Relaxed point defects in ZnGeO3 (R-3)

Each is one defect in a periodic cell, named by the atoms that it adds and removes. Nearby atoms may have rearranged, and its site needn't be the most stable one. Unless it was free, the lattice is the bulk crystal's, which may come from another functional.

O in place of one Ge atom (Ge15O49Zn16, charge -3, atomic moments summing to 0.9 μB), loosely relaxed in r2SCAN:
80
Lattice="-4.9663 -8.602 0 -9.9327 0 0 -4.9663 -2.8673 -9.2344" pbc="T T T"
Ge -14.912 -8.62 -9.106
Ge -9.922 -8.626 -9.1
Ge -12.447 -4.317 -9.067
Ge -7.448 -4.283 -9.1
O -8.975 -9.952 -8.181
O -13.929 -9.916 -8.163
O -16.522 -8.792 -8.166
O -11.577 -8.748 -8.234
O -14.257 -7.118 -8.182
O -9.287 -7.107 -8.194
O -6.511 -5.658 -8.237
O -11.448 -5.629 -8.174
O -14.072 -4.487 -8.178
O -9.08 -4.487 -8.185
O -11.74 -2.815 -8.212
O -6.763 -2.8 -8.186
Zn -12.415 -7.171 -7.369
Zn -7.472 -7.171 -7.383
Zn -9.936 -2.889 -7.389
Zn -4.961 -2.864 -6.94
Zn -17.364 -10.043 -6.421
Zn -12.422 -10.011 -6.445
Zn -14.891 -5.751 -6.44
Zn -9.961 -5.749 -6.418
O -10.643 -9.976 -5.825
O -5.921 -4.237 -5.831
O -13.245 -3.013 -5.81
O -15.514 -10.085 -5.696
O -13.294 -8.393 -5.701
O -8.289 -8.418 -5.705
O -15.877 -7.305 -5.686
O -10.909 -7.305 -5.716
O -13.063 -5.812 -5.699
O -8.117 -5.832 -5.731
O -10.77 -4.112 -5.705
O -8.421 -2.978 -5.723
Ge -7.398 -4.316 -4.87
Ge -9.938 -8.715 -4.789
Ge -14.889 -8.592 -4.753
Ge -12.487 -4.242 -4.77
Ge -7.475 -7.174 -4.489
Ge -12.378 -7.146 -4.497
Ge -9.913 -2.881 -4.513
O -11.469 -8.487 -3.582
O -6.46 -8.474 -3.552
O -14.02 -7.361 -3.559
O -9.081 -7.243 -3.622
O -11.645 -5.704 -3.635
O -6.786 -5.663 -3.593
O -8.937 -4.186 -3.615
O -11.497 -3.032 -3.58
O -9.27 -1.368 -3.573
O -6.822 -3.083 -3.45
O -3.746 -4.348 -3.399
O -5.402 -2.92 -3.448
O -4.249 -1.086 -3.431
Zn -4.958 -5.691 -2.864
Zn -2.503 -1.491 -2.854
Zn -9.908 -5.7 -2.805
Zn -7.484 -1.332 -2.719
Zn -9.904 -8.61 -1.898
Zn -12.428 -4.319 -1.87
Zn -14.94 -8.59 -1.831
Zn -7.466 -4.324 -1.836
O -13.096 -8.688 -1.069
O -5.836 -6.97 -1.092
O -8.434 -5.866 -1.064
O -10.594 -4.382 -1.079
O -5.622 -4.378 -1.067
O -3.346 -2.665 -1.064
O -10.915 -1.563 -1.092
O -8.099 -8.645 -1.038
O -10.798 -7.02 -1.049
O -13.372 -5.878 -1.037
O -8.331 -2.706 -1.05
O -5.977 -1.55 -1.047
Ge -4.97 -2.867 -0.167
Ge -12.434 -7.19 -0.118
Ge -7.435 -7.178 -0.122
Ge -9.951 -2.865 -0.134

O in place of one Ge atom (Ge15O49Zn16, charge -5, atomic moments summing to 0.9 μB), loosely relaxed in r2SCAN:
80
Lattice="-4.9663 -8.602 0 -9.9327 0 0 -4.9663 -2.8673 -9.2344" pbc="T T T"
Ge -14.905 -8.611 -9.068
Ge -9.927 -8.62 -9.1
Ge -12.482 -4.316 -9.108
Ge -7.466 -4.291 -9.106
O -14.127 -4.519 -8.281
O -11.676 -2.807 -8.298
O -8.969 -9.933 -8.175
O -11.567 -8.752 -8.191
O -9.312 -7.111 -8.153
O -6.539 -5.674 -8.236
O -13.937 -9.909 -8.124
O -16.538 -8.798 -8.146
O -14.263 -7.114 -8.15
O -11.487 -5.613 -8.141
O -9.101 -4.477 -8.144
O -6.801 -2.804 -8.14
Zn -12.417 -7.167 -7.326
Zn -7.502 -7.157 -7.35
Zn -9.952 -2.878 -7.304
Zn -5.125 -2.828 -6.964
Zn -17.426 -10.058 -6.502
Zn -14.914 -5.755 -6.49
O -13.294 -3.454 -6.472
Zn -12.482 -10.011 -6.349
Zn -9.981 -5.703 -6.277
O -10.68 -9.97 -5.762
O -5.931 -4.264 -5.824
O -15.481 -10.11 -5.689
O -13.327 -8.375 -5.687
O -8.368 -8.379 -5.693
O -15.91 -7.323 -5.7
O -10.948 -7.273 -5.666
O -13.118 -5.829 -5.652
O -8.122 -5.795 -5.695
O -8.446 -2.994 -5.652
O -10.857 -4.075 -5.599
Ge -12.655 -4.103 -4.86
O -12.902 -2.266 -4.843
Ge -9.978 -8.711 -4.693
Ge -14.926 -8.605 -4.748
Ge -7.343 -4.264 -4.743
Ge -7.51 -7.175 -4.493
Ge -12.437 -7.108 -4.449
Ge -9.939 -2.893 -4.39
O -6.515 -8.513 -3.568
O -11.553 -8.449 -3.56
O -9.109 -7.246 -3.6
O -6.795 -5.74 -3.564
O -8.977 -4.261 -3.591
O -9.237 -1.335 -3.552
O -14.102 -7.338 -3.547
O -11.75 -5.693 -3.538
O -3.866 -4.218 -3.463
O -6.704 -3.201 -3.417
O -4.475 -1.094 -3.257
O -11.324 -3.073 -3.233
Zn -2.644 -1.571 -3.03
Zn -4.976 -5.622 -2.909
Zn -7.321 -1.51 -2.893
Zn -9.982 -5.718 -2.788
Zn -12.446 -4.3 -1.952
Zn -14.936 -8.624 -1.876
Zn -7.447 -4.3 -1.895
Zn -9.946 -8.605 -1.768
O -13.102 -8.666 -1.077
O -8.353 -2.729 -1.084
O -10.941 -1.531 -1.053
O -8.13 -8.624 -0.976
O -10.789 -6.988 -1.049
O -5.832 -7.003 -1.045
O -13.371 -5.851 -1.038
O -8.414 -5.847 -1.016
O -10.612 -4.417 -1.023
O -5.619 -4.387 -1.032
O -3.384 -2.677 -1.024
O -6 -1.596 -1.03
Ge -9.979 -2.875 -0.182
Ge -12.437 -7.185 -0.143
Ge -7.436 -7.167 -0.084
Ge -4.994 -2.872 -0.104

Zn in place of one O atom (Ge16O47Zn17, charge +2), loosely relaxed in r2SCAN:
80
Lattice="-4.9663 -8.602 0 -9.9327 0 0 -4.9663 -2.8673 -9.2344" pbc="T T T"
Ge -14.874 -8.595 -9.095
Ge -9.9 -8.614 -9.065
Ge -7.426 -4.29 -9.076
O -13.857 -9.851 -8.161
O -11.512 -8.794 -8.16
O -14.246 -7.088 -8.173
O -9.233 -7.093 -8.161
O -11.504 -5.638 -8.211
O -6.453 -5.607 -8.158
O -13.997 -4.474 -8.213
O -9.081 -4.496 -8.159
O -11.707 -2.917 -8.158
O -8.912 -9.94 -8.136
O -16.481 -8.837 -8.137
O -6.796 -2.791 -8.148
Zn -12.447 -7.25 -7.386
Zn -7.357 -7.199 -7.408
Zn -4.96 -2.889 -7.394
Zn -9.759 -2.77 -7.432
Zn -11.569 -4.354 -6.693
Zn -9.731 -5.973 -6.478
Zn -17.424 -9.979 -6.394
Zn -12.377 -10.035 -6.448
Zn -14.936 -5.735 -6.442
O -15.56 -10.155 -5.677
O -10.587 -10.082 -5.651
O -13.272 -8.425 -5.674
O -8.333 -8.374 -5.668
O -15.884 -7.308 -5.688
O -10.929 -7.273 -5.674
O -8.026 -5.8 -5.677
O -5.827 -4.095 -5.672
O -8.474 -2.992 -5.691
O -13.121 -5.792 -5.648
O -13.399 -2.97 -5.647
Ge -14.901 -8.584 -4.764
Ge -7.45 -4.297 -4.756
Ge -9.938 -8.588 -4.728
Ge -12.467 -4.291 -4.563
Ge -12.433 -7.16 -4.46
Ge -4.993 -2.846 -4.462
Ge -7.443 -7.165 -4.444
Ge -9.893 -2.791 -4.403
O -6.476 -8.497 -3.559
O -14.056 -7.34 -3.557
O -9.017 -4.208 -3.627
O -6.623 -3.053 -3.551
O -11.438 -8.449 -3.543
O -9.075 -7.337 -3.541
O -11.788 -5.678 -3.491
O -6.803 -5.651 -3.535
O -4.028 -4.142 -3.48
O -11.517 -3.036 -3.53
O -4.322 -1.356 -3.537
O -9.264 -1.319 -3.537
Zn -7.417 -1.406 -2.855
Zn -9.93 -5.738 -2.744
Zn -4.975 -5.744 -2.749
Zn -2.5 -1.413 -2.738
Zn -14.897 -8.599 -1.842
Zn -9.914 -8.599 -1.83
Zn -7.401 -4.315 -1.828
Zn -12.417 -4.312 -1.713
O -13.041 -8.636 -1.087
O -5.792 -6.98 -1.054
O -8.404 -5.844 -1.067
O -10.578 -4.377 -1.051
O -8.335 -2.697 -1.139
O -3.317 -2.663 -1.054
O -5.925 -1.583 -1.101
O -8.091 -8.662 -1.036
O -10.767 -7.006 -1.02
O -13.37 -5.863 -1.019
O -5.59 -4.371 -1.026
O -10.896 -1.544 -1.049
Ge -7.413 -7.153 -0.15
Ge -4.938 -2.865 -0.156
Ge -12.391 -7.17 -0.114
Ge -9.928 -2.866 -0.141
Ge -7.478 -1.451 -0.027

Zn in place of one O atom (Ge16O47Zn17, charge +4), loosely relaxed in r2SCAN:
80
Lattice="-4.9663 -8.602 0 -9.9327 0 0 -4.9663 -2.8673 -9.2344" pbc="T T T"
Ge -9.901 -8.654 -9.076
Ge -14.862 -8.611 -9.073
Ge -7.439 -4.314 -9.09
O -11.493 -8.858 -8.159
O -9.205 -7.131 -8.221
O -11.494 -5.626 -8.178
O -6.448 -5.621 -8.17
O -9.103 -4.546 -8.163
O -13.982 -4.415 -8.243
O -11.685 -2.948 -8.178
O -6.853 -2.82 -8.162
O -8.891 -9.971 -8.136
O -13.861 -9.87 -8.15
O -16.481 -8.847 -8.139
O -14.236 -7.067 -8.149
Zn -12.403 -7.304 -7.482
Zn -9.806 -2.817 -7.492
Zn -5.064 -2.823 -7.46
Zn -7.361 -7.212 -7.402
Zn -12.48 -4.314 -6.909
Zn -9.735 -5.975 -6.631
Zn -12.424 -10.03 -6.461
Zn -17.375 -9.937 -6.385
Zn -14.989 -5.759 -6.444
O -15.533 -10.163 -5.662
O -10.573 -10.086 -5.709
O -13.263 -8.367 -5.711
O -8.33 -8.36 -5.702
O -15.898 -7.302 -5.704
O -10.922 -7.208 -5.715
O -8.063 -5.797 -5.707
O -5.8 -4.073 -5.702
O -8.522 -3.015 -5.729
O -13.076 -5.631 -5.579
O -13.235 -3.019 -5.582
Ge -9.926 -8.565 -4.78
Ge -14.892 -8.541 -4.777
Ge -7.47 -4.306 -4.802
Ge -7.457 -7.158 -4.456
Ge -12.403 -7.145 -4.491
Ge -5.058 -2.813 -4.466
Ge -9.821 -2.718 -4.354
Ge -12.612 -4.284 -4.294
O -9.032 -4.204 -3.655
O -6.465 -8.483 -3.576
O -11.409 -8.428 -3.597
O -14.036 -7.277 -3.616
O -9.077 -7.334 -3.56
O -6.821 -5.636 -3.569
O -11.469 -3.052 -3.584
O -6.684 -3.027 -3.606
O -4.306 -1.352 -3.6
O -11.759 -5.67 -3.488
O -9.23 -1.249 -3.52
O -4.175 -4.085 -3.373
Zn -7.378 -1.358 -2.901
Zn -2.497 -1.401 -2.752
Zn -5.032 -5.788 -2.716
Zn -9.904 -5.732 -2.726
Zn -9.89 -8.573 -1.876
Zn -7.418 -4.335 -1.871
Zn -14.897 -8.62 -1.833
Zn -12.401 -4.348 -1.449
O -5.889 -1.609 -1.164
O -8.096 -8.69 -1.057
O -13.012 -8.646 -1.135
O -5.797 -7.014 -1.062
O -8.403 -5.853 -1.058
O -8.336 -2.722 -1.145
O -3.314 -2.674 -1.078
O -10.892 -1.567 -1.058
O -10.757 -7.019 -1.012
O -13.385 -5.917 -1.04
O -10.543 -4.395 -1.046
O -5.631 -4.401 -1.016
Ge -7.43 -7.182 -0.167
Ge -4.94 -2.899 -0.196
Ge -12.376 -7.197 -0.117
Ge -9.92 -2.875 -0.146
Ge -7.423 -1.47 -0.14

Zn in place of one O atom (Ge16O47Zn17, charge -2), loosely relaxed in r2SCAN:
80
Lattice="-4.9663 -8.602 0 -9.9327 0 0 -4.9663 -2.8673 -9.2344" pbc="T T T"
Ge -9.963 -8.607 -9.161
Ge -7.448 -4.318 -9.078
Ge -14.896 -8.652 -9.034
O -11.566 -5.672 -8.386
O -8.982 -9.904 -8.274
O -11.783 -2.857 -8.298
O -13.945 -9.998 -8.167
O -16.581 -8.784 -8.198
O -11.564 -8.801 -8.208
O -14.234 -7.142 -8.155
O -9.31 -7.136 -8.233
O -6.482 -5.661 -8.152
O -13.966 -4.504 -8.214
O -9.061 -4.469 -8.209
O -6.808 -2.802 -8.166
Zn -4.96 -2.872 -7.528
Zn -12.377 -7.207 -7.391
Zn -7.556 -7.14 -7.359
Zn -9.951 -2.976 -7.216
Zn -12.417 -10.083 -6.498
Zn -17.382 -9.919 -6.466
Zn -12.122 -4.31 -6.54
Zn -14.948 -5.801 -6.43
Zn -9.971 -5.35 -6.158
O -13.57 -2.809 -6.025
O -13.118 -6.003 -5.874
O -15.562 -10.056 -5.808
O -10.645 -10.007 -5.693
O -13.235 -8.508 -5.671
O -8.326 -8.349 -5.708
O -15.895 -7.345 -5.714
O -10.858 -7.197 -5.679
O -5.799 -4.144 -5.741
O -8.089 -5.789 -5.647
O -8.28 -3.001 -5.632
Ge -14.879 -8.656 -4.818
Ge -9.944 -8.55 -4.788
Ge -7.35 -4.318 -4.721
Ge -4.918 -2.834 -4.632
Ge -7.42 -7.174 -4.475
Ge -12.416 -7.123 -4.542
Ge -9.86 -2.995 -4.392
Ge -12.182 -4.069 -4.247
O -4.285 -1.34 -3.661
O -6.464 -8.516 -3.584
O -11.42 -8.431 -3.567
O -14.039 -7.339 -3.633
O -6.665 -5.727 -3.596
O -4.042 -4.096 -3.589
O -6.488 -3.036 -3.611
O -9.273 -1.349 -3.555
O -9.036 -7.356 -3.535
O -11.743 -5.744 -3.454
O -8.716 -4.287 -3.382
Zn -7.401 -1.441 -3.001
Zn -4.862 -5.692 -2.842
O -11.607 -3.02 -2.849
Zn -9.896 -5.743 -2.727
Zn -2.561 -1.351 -2.74
Zn -14.93 -8.635 -1.929
Zn -9.943 -8.591 -1.866
Zn -7.437 -4.326 -1.807
Zn -12.401 -4.27 -1.517
O -13.085 -8.641 -1.184
O -8.379 -2.686 -1.168
O -5.93 -1.569 -1.178
O -8.094 -8.688 -1.095
O -5.844 -7.021 -1.088
O -13.405 -5.864 -1.141
O -5.619 -4.379 -1.109
O -10.782 -6.999 -1.049
O -8.421 -5.891 -1.029
O -10.538 -4.432 -0.991
O -3.399 -2.67 -1.008
O -10.855 -1.5 -0.915
Ge -12.435 -7.177 -0.187
Ge -7.456 -7.199 -0.149
Ge -9.915 -2.9 -0.113
Ge -4.994 -2.864 -0.11
Ge -7.475 -1.439 -0.097

Zn in place of one O atom (Ge16O47Zn17, charge +3, atomic moments summing to 0.7 μB), loosely relaxed in r2SCAN:
80
Lattice="-4.9663 -8.602 0 -9.9327 0 0 -4.9663 -2.8673 -9.2344" pbc="T T T"
Ge -14.867 -8.619 -9.074
Ge -9.898 -8.641 -9.062
Ge -7.429 -4.312 -9.071
O -11.499 -8.842 -8.155
O -14.24 -7.095 -8.155
O -9.227 -7.115 -8.182
O -11.5 -5.66 -8.217
O -6.448 -5.624 -8.154
O -13.956 -4.474 -8.187
O -9.095 -4.528 -8.151
O -11.694 -2.939 -8.17
O -8.901 -9.964 -8.132
O -13.859 -9.882 -8.148
O -16.483 -8.849 -8.13
O -6.812 -2.818 -8.15
Zn -12.425 -7.302 -7.445
Zn -7.371 -7.21 -7.391
Zn -4.992 -2.881 -7.428
Zn -9.802 -2.809 -7.437
Zn -12.008 -4.373 -6.756
Zn -9.748 -5.898 -6.555
Zn -12.393 -10.037 -6.451
Zn -17.398 -9.958 -6.385
Zn -14.94 -5.737 -6.445
O -15.54 -10.152 -5.658
O -10.568 -10.075 -5.683
O -13.256 -8.384 -5.699
O -8.319 -8.36 -5.681
O -15.883 -7.29 -5.694
O -10.913 -7.217 -5.693
O -8.05 -5.788 -5.678
O -5.807 -4.079 -5.681
O -8.491 -2.997 -5.701
O -13.092 -5.693 -5.615
O -13.312 -2.995 -5.62
Ge -9.923 -8.564 -4.757
Ge -14.886 -8.547 -4.77
Ge -7.45 -4.294 -4.769
Ge -12.405 -7.143 -4.478
Ge -5.015 -2.82 -4.467
Ge -7.442 -7.152 -4.446
Ge -12.53 -4.267 -4.4
Ge -9.841 -2.738 -4.364
O -6.457 -8.478 -3.563
O -11.415 -8.43 -3.573
O -14.033 -7.291 -3.596
O -9.012 -4.191 -3.622
O -6.64 -3.03 -3.578
O -4.306 -1.344 -3.569
O -9.067 -7.33 -3.545
O -11.768 -5.665 -3.478
O -6.807 -5.635 -3.543
O -11.479 -3.022 -3.539
O -9.23 -1.266 -3.522
O -4.092 -4.101 -3.416
Zn -7.38 -1.377 -2.866
Zn -4.998 -5.762 -2.723
Zn -9.908 -5.729 -2.73
Zn -2.494 -1.39 -2.736
Zn -14.899 -8.616 -1.832
Zn -9.899 -8.593 -1.848
Zn -7.414 -4.332 -1.843
Zn -12.404 -4.333 -1.556
O -13.03 -8.649 -1.104
O -5.791 -7.005 -1.052
O -8.339 -2.716 -1.138
O -3.315 -2.672 -1.057
O -5.908 -1.6 -1.127
O -8.087 -8.688 -1.043
O -10.763 -7.022 -1.01
O -13.376 -5.896 -1.024
O -8.401 -5.86 -1.05
O -10.555 -4.396 -1.042
O -5.606 -4.398 -1.025
O -10.885 -1.563 -1.037
Ge -7.418 -7.182 -0.151
Ge -4.941 -2.892 -0.174
Ge -12.384 -7.19 -0.11
Ge -9.917 -2.881 -0.13
Ge -7.456 -1.47 -0.075

Zn in place of one O atom (Ge16O47Zn17, charge +1, atomic moments summing to 0.8 μB), loosely relaxed in r2SCAN:
80
Lattice="-4.9663 -8.602 0 -9.9327 0 0 -4.9663 -2.8673 -9.2344" pbc="T T T"
Ge -12.432 -4.309 -9.225
Ge -14.87 -8.595 -9.109
Ge -9.905 -8.591 -9.062
Ge -7.399 -4.283 -9.107
O -13.857 -9.856 -8.172
O -16.482 -8.818 -8.15
O -11.524 -8.764 -8.159
O -14.24 -7.098 -8.19
O -11.492 -5.609 -8.186
O -6.442 -5.611 -8.171
O -14.004 -4.479 -8.215
O -9.024 -4.481 -8.203
O -6.765 -2.783 -8.167
O -8.92 -9.916 -8.145
O -9.235 -7.077 -8.15
O -11.715 -2.895 -8.145
Zn -7.366 -7.192 -7.409
Zn -4.935 -2.888 -7.374
Zn -9.704 -2.789 -7.42
Zn -12.457 -7.199 -7.342
Zn -11.398 -4.286 -6.633
Zn -12.368 -10.025 -6.461
Zn -17.43 -9.972 -6.396
Zn -9.724 -5.951 -6.435
Zn -14.976 -5.74 -6.444
O -15.573 -10.145 -5.699
O -8.346 -8.368 -5.661
O -15.889 -7.332 -5.676
O -13.201 -5.926 -5.653
O -7.998 -5.807 -5.673
O -5.837 -4.094 -5.668
O -8.409 -2.971 -5.674
O -13.502 -2.89 -5.686
O -10.625 -10.05 -5.621
O -13.278 -8.476 -5.641
O -10.934 -7.273 -5.649
Ge -14.91 -8.621 -4.756
Ge -9.949 -8.579 -4.711
Ge -7.44 -4.296 -4.746
Ge -12.512 -4.322 -4.642
Ge -9.92 -2.853 -4.467
Ge -5.007 -2.824 -4.462
Ge -12.459 -7.19 -4.442
Ge -7.44 -7.171 -4.439
O -6.488 -8.508 -3.551
O -8.993 -4.218 -3.612
O -9.299 -1.375 -3.553
O -11.45 -8.462 -3.511
O -14.076 -7.39 -3.516
O -9.078 -7.325 -3.537
O -11.831 -5.705 -3.48
O -6.789 -5.661 -3.528
O -4.047 -4.15 -3.517
O -11.527 -3.063 -3.534
O -6.615 -3.056 -3.53
O -4.325 -1.344 -3.518
Zn -7.463 -1.423 -2.856
Zn -9.966 -5.731 -2.777
Zn -2.485 -1.448 -2.768
Zn -4.961 -5.747 -2.749
Zn -14.896 -8.59 -1.843
Zn -9.904 -8.604 -1.825
Zn -12.401 -4.305 -1.782
Zn -7.407 -4.316 -1.833
O -13.044 -8.635 -1.07
O -8.07 -8.648 -1.053
O -5.787 -6.964 -1.051
O -8.401 -5.847 -1.075
O -10.569 -4.376 -1.066
O -8.315 -2.688 -1.13
O -3.306 -2.671 -1.075
O -5.916 -1.568 -1.081
O -10.877 -1.547 -1.065
O -10.768 -7.007 -1.023
O -13.37 -5.842 -1.025
O -5.591 -4.353 -1.018
Ge -12.395 -7.158 -0.115
Ge -7.407 -7.143 -0.15
Ge -9.912 -2.869 -0.148
Ge -4.925 -2.849 -0.148

Zn in place of one O atom (Ge16O47Zn17, charge -1, atomic moments summing to 0.8 μB), loosely relaxed in r2SCAN:
80
Lattice="-4.9663 -8.602 0 -9.9327 0 0 -4.9663 -2.8673 -9.2344" pbc="T T T"
Ge -14.898 -8.623 -9.064
Ge -9.954 -8.595 -9.145
Ge -7.459 -4.303 -9.05
O -11.566 -5.629 -8.315
O -11.766 -2.871 -8.252
O -13.927 -9.942 -8.175
O -8.966 -9.897 -8.249
O -16.567 -8.778 -8.198
O -11.556 -8.79 -8.208
O -14.248 -7.118 -8.171
O -9.318 -7.116 -8.201
O -13.974 -4.471 -8.213
O -6.811 -2.788 -8.16
O -6.484 -5.642 -8.142
O -9.096 -4.461 -8.141
Zn -4.962 -2.848 -7.479
Zn -12.416 -7.232 -7.394
Zn -7.538 -7.146 -7.366
Zn -9.91 -2.848 -7.278
Zn -12.175 -4.358 -6.629
Zn -12.401 -10.104 -6.478
Zn -17.384 -9.908 -6.459
Zn -14.972 -5.8 -6.42
Zn -9.951 -5.455 -6.208
O -13.145 -6.021 -5.86
O -13.51 -2.826 -5.947
O -15.561 -10.083 -5.81
O -5.8 -4.126 -5.753
O -10.618 -10.028 -5.705
O -13.237 -8.528 -5.676
O -8.329 -8.35 -5.704
O -15.899 -7.361 -5.718
O -10.87 -7.215 -5.687
O -8.321 -3.035 -5.658
O -8.089 -5.794 -5.647
Ge -14.884 -8.669 -4.818
Ge -9.938 -8.564 -4.784
Ge -7.349 -4.325 -4.73
Ge -4.907 -2.845 -4.609
Ge -12.427 -7.156 -4.543
Ge -7.416 -7.182 -4.47
Ge -9.848 -2.997 -4.364
Ge -12.161 -4.157 -4.339
O -4.004 -4.156 -3.654
O -6.461 -8.527 -3.583
O -11.42 -8.446 -3.575
O -14.038 -7.364 -3.628
O -6.654 -5.728 -3.607
O -6.483 -3.045 -3.614
O -9.268 -1.362 -3.55
O -4.298 -1.347 -3.638
O -9.035 -7.363 -3.535
O -11.732 -5.761 -3.478
O -8.704 -4.282 -3.381
O -11.681 -3.034 -2.979
Zn -7.396 -1.45 -2.996
Zn -4.857 -5.715 -2.833
Zn -9.88 -5.745 -2.734
Zn -2.569 -1.339 -2.722
Zn -14.927 -8.632 -1.919
Zn -9.945 -8.587 -1.867
Zn -7.421 -4.316 -1.814
Zn -12.416 -4.244 -1.566
O -13.077 -8.62 -1.163
O -8.371 -2.677 -1.155
O -5.93 -1.567 -1.156
O -8.108 -8.681 -1.064
O -5.832 -7.009 -1.084
O -13.4 -5.844 -1.122
O -5.615 -4.355 -1.088
O -10.784 -6.998 -1.043
O -8.419 -5.874 -1.046
O -10.553 -4.402 -1.018
O -3.397 -2.649 -0.975
O -10.884 -1.51 -0.943
Ge -12.428 -7.161 -0.172
Ge -7.448 -7.177 -0.154
Ge -9.926 -2.879 -0.117
Ge -5.001 -2.855 -0.092
Ge -7.481 -1.422 -0.1

Zn in place of one Ge atom (Ge15O48Zn17, charge -2), relaxed in r2SCAN:
80
Lattice="-4.9663 -8.602 0 -9.9327 0 0 -4.9663 -2.8673 -9.2344" pbc="T T T"
Ge -14.9 -8.602 -9.106
Ge -9.918 -8.612 -9.093
Ge -12.433 -4.308 -9.094
Ge -7.448 -4.282 -9.093
O -13.922 -9.905 -8.174
O -8.962 -9.94 -8.175
O -16.517 -8.791 -8.173
O -11.559 -8.761 -8.199
O -14.257 -7.104 -8.173
O -9.274 -7.102 -8.169
O -11.447 -5.619 -8.17
O -6.494 -5.627 -8.198
O -14.059 -4.47 -8.175
O -9.075 -4.476 -8.169
O -11.745 -2.809 -8.198
O -6.777 -2.788 -8.175
Zn -12.421 -7.164 -7.385
Zn -7.448 -7.171 -7.385
Zn -9.929 -2.86 -7.386
Zn -4.969 -2.867 -7.172
Zn -17.392 -10.057 -6.432
Zn -12.395 -10.031 -6.433
Zn -14.916 -5.722 -6.433
Zn -9.935 -5.736 -6.428
O -15.545 -10.095 -5.694
O -10.598 -10.023 -5.74
O -13.286 -8.415 -5.693
O -8.293 -8.414 -5.695
O -15.873 -7.3 -5.694
O -10.91 -7.286 -5.699
O -13.074 -5.818 -5.695
O -8.103 -5.804 -5.699
O -5.889 -4.169 -5.742
O -10.79 -4.116 -5.699
O -13.317 -3.016 -5.741
O -8.437 -2.973 -5.695
Ge -14.899 -8.602 -4.763
Ge -9.931 -8.63 -4.769
Ge -12.442 -4.288 -4.769
Ge -7.425 -4.283 -4.769
Ge -12.406 -7.164 -4.49
Ge -7.46 -7.161 -4.49
Ge -9.936 -2.878 -4.491
Zn -4.967 -2.866 -4.305
O -11.466 -8.476 -3.566
O -6.47 -8.473 -3.561
O -14.036 -7.362 -3.562
O -9.08 -7.29 -3.601
O -11.71 -5.692 -3.6
O -6.79 -5.689 -3.568
O -9.008 -4.214 -3.601
O -11.542 -3.032 -3.568
O -9.292 -1.365 -3.561
O -3.856 -4.281 -3.457
O -6.747 -3.117 -3.457
O -4.295 -1.196 -3.455
Zn -9.932 -5.732 -2.783
Zn -4.965 -5.729 -2.809
Zn -7.446 -1.433 -2.812
Zn -2.486 -1.433 -2.808
Zn -9.918 -8.626 -1.879
Zn -12.441 -4.303 -1.881
Zn -7.435 -4.275 -1.88
Zn -14.899 -8.603 -1.841
O -13.068 -8.675 -1.073
O -10.78 -7.002 -1.063
O -5.819 -6.981 -1.073
O -8.414 -5.833 -1.064
O -10.604 -4.369 -1.063
O -5.602 -4.372 -1.052
O -3.344 -2.668 -1.052
O -5.952 -1.562 -1.051
O -10.912 -1.548 -1.072
O -8.097 -8.645 -1.044
O -13.371 -5.867 -1.043
O -8.331 -2.692 -1.043
Ge -12.412 -7.181 -0.132
Ge -7.438 -7.156 -0.133
Ge -9.946 -2.862 -0.131
Ge -4.965 -2.866 -0.136

Zn in place of one Ge atom (Ge15O48Zn17, charge -1, atomic moments summing to 0.9 μB), loosely relaxed in r2SCAN:
80
Lattice="-4.9663 -8.602 0 -9.9327 0 0 -4.9663 -2.8673 -9.2344" pbc="T T T"
Ge -14.899 -8.603 -9.099
Ge -9.923 -8.608 -9.093
Ge -12.428 -4.306 -9.093
Ge -7.45 -4.286 -9.092
O -13.92 -9.908 -8.172
O -8.959 -9.932 -8.175
O -16.519 -8.79 -8.173
O -11.558 -8.771 -8.19
O -14.256 -7.1 -8.174
O -9.276 -7.1 -8.172
O -11.445 -5.617 -8.172
O -6.486 -5.619 -8.185
O -14.055 -4.473 -8.174
O -9.076 -4.478 -8.169
O -11.755 -2.805 -8.183
O -6.782 -2.793 -8.175
Zn -12.419 -7.165 -7.394
Zn -7.448 -7.169 -7.395
Zn -9.93 -2.86 -7.393
Zn -4.966 -2.861 -7.24
Zn -17.385 -10.045 -6.446
Zn -12.41 -10.03 -6.447
Zn -14.903 -5.731 -6.444
Zn -9.935 -5.733 -6.443
O -15.545 -10.097 -5.691
O -10.599 -10.04 -5.732
O -13.284 -8.412 -5.692
O -8.3 -8.415 -5.69
O -15.875 -7.294 -5.692
O -10.911 -7.281 -5.698
O -13.071 -5.809 -5.688
O -8.103 -5.805 -5.693
O -5.869 -4.153 -5.717
O -10.792 -4.117 -5.686
O -13.33 -3.006 -5.718
O -8.432 -2.98 -5.689
Ge -14.899 -8.6 -4.762
Ge -9.939 -8.615 -4.779
Ge -12.429 -4.298 -4.752
Ge -7.444 -4.295 -4.766
Ge -12.413 -7.165 -4.487
Ge -7.456 -7.168 -4.488
Ge -9.935 -2.87 -4.487
Zn -4.968 -2.869 -4.373
O -11.458 -8.479 -3.57
O -6.474 -8.478 -3.561
O -14.039 -7.359 -3.56
O -9.082 -7.315 -3.583
O -11.72 -5.691 -3.584
O -6.794 -5.683 -3.569
O -8.989 -4.205 -3.58
O -11.541 -3.036 -3.562
O -9.286 -1.365 -3.562
O -3.881 -4.259 -3.468
O -6.714 -3.105 -3.48
O -4.304 -1.236 -3.483
Zn -9.933 -5.733 -2.763
Zn -4.967 -5.733 -2.797
Zn -7.449 -1.424 -2.798
Zn -2.479 -1.436 -2.795
Zn -9.921 -8.624 -1.871
Zn -12.442 -4.302 -1.864
Zn -7.436 -4.28 -1.869
Zn -14.899 -8.602 -1.835
O -13.065 -8.675 -1.071
O -8.1 -8.651 -1.05
O -10.777 -7.004 -1.061
O -5.821 -6.98 -1.071
O -8.416 -5.834 -1.063
O -10.603 -4.372 -1.063
O -5.608 -4.37 -1.056
O -3.343 -2.669 -1.055
O -5.948 -1.558 -1.057
O -10.913 -1.55 -1.07
O -13.376 -5.865 -1.047
O -8.323 -2.69 -1.05
Ge -12.411 -7.178 -0.136
Ge -7.441 -7.158 -0.138
Ge -9.942 -2.863 -0.138
Ge -4.966 -2.865 -0.139
